Relaxed structures: P4/nmm BiOBr(001) on P4/nmm PrOBr(001)

1 cell of BiOBr(001) on 1 of PrOBr(001), with [010] along [100]; the film is strained by +4.5% and +4.5% in the plane and −6.7% along its normal. The learned potential PET-MAD placed the film on the substrate, for up to three pairs of terminations. DFT then relaxed up to 6 Å on each side of the interface, with the rest of the substrate held and the rest of the film rigid, and the same atoms of each slab alone.

The interface (6 Bi, 12 Br, 12 O and 6 Pr atoms), relaxed in r2SCAN+rVV10:
36
Lattice="4.1023 0 0 0 4.1023 0 0 0 57.6" pbc="T T F"
Br 2.051 0.002 7.291
Pr 0.004 2.05 8.894
O 0.007 0.002 10.109
O 2.056 2.052 10.107
Pr 2.051 0.002 11.327
Br 0 2.051 12.836
Br 2.051 0 14.848
Pr 0 2.051 16.34
O 0 0 17.526
O 2.051 2.051 17.526
Pr 2.051 0 18.711
Br 0 2.051 20.203
Br 2.051 0 22.215
Pr 0.002 2.051 23.718
O 0.002 0 24.905
O 2.053 2.051 24.905
Pr 2.053 4.102 26.098
Br 0.004 2.05 27.61
Br 2.054 0.004 29.81
Bi 4.063 2.101 31.265
O 4.091 0.022 32.435
O 2.038 2.069 32.435
Bi 2.003 0.055 33.61
Br 0.012 2.045 35.061
Br 2.064 4.097 37.403
Bi 0.011 2.045 38.862
O 2.063 2.046 40.037
O 0.012 4.094 40.036
Bi 2.061 4.095 41.212
Br 0.012 2.045 42.662
Br 2.064 4.097 45.005
Bi 4.084 2.038 46.457
O 2.049 2.047 47.629
O 0 4.092 47.627
Bi 2.029 4.083 48.794
Br 0.017 2.057 50.303

The strained slab of P4/nmm BiOBr(001) alone (6 Bi, 6 Br and 6 O atoms), relaxed in r2SCAN+rVV10:
18
Lattice="4.1023 0 0 0 4.1023 0 0 0 33.6" pbc="T T F"
Br 2.118 0.058 6.511
Bi 3.921 1.979 8.043
O 4.046 0.001 9.211
O 1.999 2.034 9.222
Bi 1.891 4.08 10.393
Br 0.018 2.048 11.847
Br 2.069 4.1 14.19
Bi 0.016 2.047 15.648
O 2.068 2.049 16.823
O 0.018 4.097 16.822
Bi 2.067 4.098 17.998
Br 0.018 2.048 19.448
Br 2.069 4.1 21.791
Bi 4.089 2.041 23.243
O 2.055 2.049 24.415
O 0.005 4.095 24.414
Bi 2.035 4.086 25.581
Br 0.023 2.059 27.089
